Relaxed point defects in Sc7Ta2N7 (P4/nmm)

Each is one defect in a periodic cell, named by the atoms that it adds and removes. Nearby atoms may have rearranged, and its site needn't be the most stable one. Unless it was free, the lattice is the bulk crystal's, which may come from another functional.

O in place of one N atom (N111OSc112Ta32), relaxed in r2SCAN:
256
Lattice="6.4006 6.4006 0 -6.4006 6.4006 0 0 0 38.5089" pbc="T T T"
O 0.801 0.8 1.122
Sc -0.83 2.432 1.12
Sc 2.433 2.432 1.12
N -2.399 4.001 1.122
N 0.801 3.986 1.122
N 4.001 4.001 1.122
Sc -3.968 5.569 1.12
Sc -0.793 5.607 1.12
Sc 2.395 5.607 1.12
Sc 5.57 5.57 1.12
N -2.414 7.201 1.122
N 0.801 7.201 1.122
N 4.016 7.201 1.122
Sc -0.793 8.795 1.12
Sc 2.395 8.795 1.12
N 0.801 10.416 1.122
N -0.791 2.393 3.349
N 2.394 2.393 3.349
N -4.007 5.609 3.349
N 5.609 5.609 3.349
Sc 0.801 0.801 3.404
Sc -2.399 4.001 3.374
Sc 0.801 4.001 3.363
Sc 4.002 4.001 3.373
N -0.8 5.6 3.362
N 2.402 5.6 3.362
Sc -2.399 7.201 3.363
Sc 0.801 7.201 3.366
Sc 4.001 7.201 3.363
N -0.8 8.802 3.362
N 2.403 8.802 3.362
Sc 0.801 10.401 3.363
N 0.801 0.801 5.59
Sc -0.802 2.404 5.607
Sc 2.404 2.404 5.607
N -2.399 4.001 5.601
N 0.801 3.999 5.605
N 4.002 4.001 5.601
Sc -3.996 5.598 5.607
Sc -0.797 5.602 5.601
Sc 2.4 5.602 5.601
Sc 5.599 5.598 5.607
N -2.4 7.201 5.605
N 0.801 7.201 5.606
N 4.003 7.201 5.606
Sc -0.797 8.8 5.601
Sc 2.4 8.8 5.601
N 0.801 10.403 5.606
Sc 0.801 0.801 7.84
N -0.798 2.4 7.848
N 2.401 2.4 7.848
Sc -2.399 4.001 7.839
Sc 0.801 4.002 7.836
Sc 4.002 4.001 7.839
N -4 5.602 7.848
N 5.602 5.602 7.848
Sc -2.398 7.201 7.836
Sc 0.801 7.201 7.836
Sc 4 7.201 7.836
Sc 0.801 10.4 7.836
N -0.799 5.601 7.852
N 2.402 5.601 7.852
N -0.799 8.802 7.852
N 2.402 8.802 7.852
N 0.801 0.801 10.096
Sc -0.799 2.401 10.066
Sc 2.402 2.4 10.066
N -2.399 4.001 10.098
N 0.801 4 10.1
N 4.002 4.001 10.098
Sc -3.999 5.601 10.066
Sc -0.799 5.601 10.065
Sc 2.401 5.601 10.065
Sc 5.602 5.601 10.066
N -2.399 7.201 10.099
N 0.801 7.201 10.1
N 4.002 7.201 10.099
Sc -0.799 8.801 10.065
Sc 2.402 8.801 10.065
N 0.802 10.402 10.1
Sc -2.397 3.999 12.287
Sc 0.8 4.002 12.287
Sc -5.597 7.2 12.288
Sc -2.401 7.203 12.287
Sc 0.803 7.2 12.288
Sc 4 7.203 12.287
Sc -2.398 10.399 12.287
Sc 0.8 10.403 12.287
N -0.799 2.402 12.354
N -4 5.601 12.354
N -0.798 5.6 12.355
N 2.401 5.601 12.355
N -3.999 8.801 12.353
N -0.799 8.803 12.355
N 2.402 8.801 12.354
N -0.798 12 12.354
Sc -0.796 2.393 14.503
Sc 2.398 2.404 14.504
Sc -3.992 5.598 14.502
Sc -0.805 5.608 14.501
Sc 2.409 5.598 14.502
Sc 5.596 5.608 14.501
Sc -0.796 8.794 14.502
Sc 2.398 8.804 14.503
N 0.79 0.806 14.637
N -2.406 4.011 14.639
N 0.81 3.993 14.642
N 3.995 4.011 14.639
N -2.389 7.192 14.634
N 0.791 7.207 14.638
N 4.011 7.192 14.634
N 0.81 10.394 14.642
Ta -2.343 3.937 16.722
Ta 0.746 4.052 16.722
Ta -5.536 7.148 16.724
Ta 0.865 7.148 16.725
Ta -2.464 7.266 16.724
Ta 3.936 7.266 16.724
Ta -2.343 10.338 16.722
Ta 0.746 10.452 16.722
Ta -0.784 2.382 18.416
Ta 2.384 2.416 18.421
Ta -3.984 5.586 18.412
Ta -0.815 5.619 18.407
Ta 2.417 5.586 18.412
Ta 5.585 5.62 18.406
Ta -0.784 8.782 18.416
Ta 2.384 8.816 18.421
Ta -2.383 3.986 20.086
Ta 0.784 4.018 20.092
Ta -5.584 7.185 20.105
Ta -2.416 7.215 20.099
Ta 0.817 7.185 20.106
Ta 3.985 7.215 20.099
Ta -2.383 10.386 20.085
Ta 0.784 10.419 20.092
Ta -0.749 2.352 21.788
Ta 2.35 2.468 21.785
Ta -3.937 5.534 21.783
Ta 2.464 5.533 21.783
Ta -0.863 5.651 21.786
Ta 5.538 5.651 21.786
Ta -0.749 8.753 21.788
Ta 2.35 8.868 21.785
N -0.807 2.407 23.865
N -4.009 5.612 23.877
N -0.79 5.596 23.869
N 2.392 5.612 23.877
N -3.994 8.79 23.871
N -0.807 8.808 23.865
N 2.407 8.79 23.871
N -0.79 11.997 23.87
Sc -2.397 3.999 24.006
Sc 0.799 4.008 24.006
Sc -5.592 7.194 24.009
Sc -2.408 7.204 24.008
Sc 0.808 7.194 24.008
Sc 3.993 7.204 24.008
Sc -2.398 10.399 24.006
Sc 0.798 10.409 24.006
N 0.799 0.802 26.154
Sc -0.798 2.4 26.224
Sc 2.4 2.403 26.224
N -2.4 4.001 26.155
N 0.801 4 26.154
N 4.001 4.001 26.155
Sc -3.998 5.599 26.223
Sc -0.802 5.602 26.224
Sc 2.403 5.599 26.223
Sc 5.599 5.602 26.224
N -2.398 7.201 26.154
N 0.799 7.202 26.153
N 4.002 7.201 26.154
Sc -0.798 8.801 26.224
Sc 2.4 8.804 26.224
N 0.801 10.4 26.154
Sc 0.801 0.801 28.446
N -0.799 2.401 28.409
N 2.401 2.4 28.41
Sc -2.4 4.001 28.446
Sc 0.801 4.001 28.447
Sc 4.001 4.001 28.446
N -4 5.602 28.41
N -0.799 5.601 28.409
N 2.401 5.601 28.409
N 5.602 5.601 28.409
Sc -2.4 7.201 28.447
Sc 0.801 7.201 28.447
Sc 4.001 7.201 28.447
N -0.8 8.802 28.408
N 2.401 8.801 28.409
Sc 0.801 10.402 28.447
N 0.801 0.801 30.661
Sc -0.799 2.401 30.675
Sc 2.401 2.401 30.675
N -2.399 4.001 30.659
N 0.801 4.001 30.657
N 4.001 4.001 30.659
Sc -3.999 5.601 30.675
Sc -0.799 5.601 30.676
Sc 2.401 5.601 30.676
Sc 5.601 5.601 30.675
N -2.4 7.201 30.657
N 0.801 7.201 30.657
N 4.002 7.201 30.657
Sc -0.799 8.801 30.676
Sc 2.401 8.801 30.676
N 0.801 10.402 30.657
Sc 0.801 0.801 32.906
N -0.799 2.4 32.907
N 2.401 2.4 32.907
Sc -2.399 4.001 32.907
Sc 0.801 4.002 32.91
Sc 4.001 4.001 32.907
N -4 5.602 32.907
N -0.799 5.601 32.903
N 2.401 5.601 32.903
N 5.602 5.602 32.907
Sc -2.398 7.201 32.91
Sc 0.801 7.201 32.909
Sc 4 7.201 32.91
N -0.799 8.802 32.903
N 2.401 8.802 32.903
Sc 0.801 10.4 32.91
Sc -0.802 2.404 35.14
Sc 2.404 2.404 35.14
N 0.801 4 35.148
Sc -3.996 5.598 35.14
Sc -0.798 5.603 35.146
Sc 2.4 5.603 35.146
Sc 5.599 5.598 35.14
N -2.401 7.201 35.148
N 0.801 7.201 35.147
N 4.003 7.201 35.148
Sc -0.798 8.8 35.146
Sc 2.4 8.8 35.146
N 0.801 10.403 35.148
N 0.801 0.801 35.163
N -2.399 4.001 35.153
N 4.001 4.001 35.153
Sc 0.801 0.801 37.345
N -0.791 2.393 37.405
N 2.394 2.393 37.405
Sc -2.399 4.001 37.375
Sc 0.801 4.001 37.385
Sc 4.002 4.001 37.375
N -4.007 5.609 37.405
N -0.8 5.6 37.391
N 2.402 5.6 37.391
N 5.609 5.609 37.404
Sc -2.399 7.201 37.385
Sc 0.801 7.201 37.382
Sc 4.001 7.201 37.385
N -0.8 8.802 37.391
N 2.402 8.802 37.391
Sc 0.801 10.401 37.385
